Relaxed crystal structures

Fe9O10 (P-1), relaxed in r2SCAN+U:
{"group": "P-1", "cell": {"a": 5.353, "b": 5.295, "c": 8.577, "alpha": 65.56, "beta": 65.3, "gamma": 79.68}, "sites": [["Fe", "1b", 0, 0, 0.5], ["Fe", "2i", 0.3856, 0.8085, 0.1975], ["Fe", "2i", 0.3922, 0.8092, 0.7058], ["Fe", "2i", 0.1893, 0.4179, 0.0983], ["Fe", "2i", 0.1929, 0.3906, 0.6111], ["O", "2i", 0.0189, 0.9922, 0.266], ["O", "2i", 0.4445, 0.7967, 0.9559], ["O", "2i", 0.2094, 0.4387, 0.8296], ["O", "2i", 0.42, 0.8186, 0.4248], ["O", "2i", 0.2157, 0.4249, 0.3483]]}

FeO (Fm-3m), no spin, relaxed in r2SCAN+U:
{"group": "Fm-3m", "cell": {"a": 4.11}, "sites": [["Fe", "4a", 0, 0, 0], ["O", "4b", 0.5, 0.5, 0.5]]}

Fe3O5 (P-1), relaxed in r2SCAN+U:
{"group": "P-1", "cell": {"a": 6.949, "b": 4.836, "c": 5.301, "alpha": 90.51, "beta": 100.63, "gamma": 67.38}, "sites": [["Fe", "1a", 0, 0, 0], ["Fe", "1g", 0, 0.5, 0.5], ["Fe", "2i", 0.3594, 0.8225, 0.43], ["Fe", "2i", 0.3643, 0.3221, 0.9451], ["O", "2i", 0.9083, 0.3579, 0.1589], ["O", "2i", 0.092, 0.7848, 0.3222], ["O", "2i", 0.6802, 1.0106, 0.9185], ["O", "2i", 0.3043, 0.1877, 0.5774], ["O", "2i", 0.4951, 0.5593, 0.7371]]}
